Relaxed structures from a DFT study of HfSi (Pnma)

They can include metastable forms and reference structures, such as a clean host or a free molecule. Learned potentials proposed many of the starting structures, and made any amorphous part.

A crystal (HfSi), relaxed in rev-vdW-DF2:
{"group": "Pnma", "cell": {"a": 6.878, "b": 3.778, "c": 5.234}, "sites": [["Hf", "4c", 0.1754, 0.25, 0.3738], ["Si", "4c", 0.0439, 0.25, 0.8589]]}
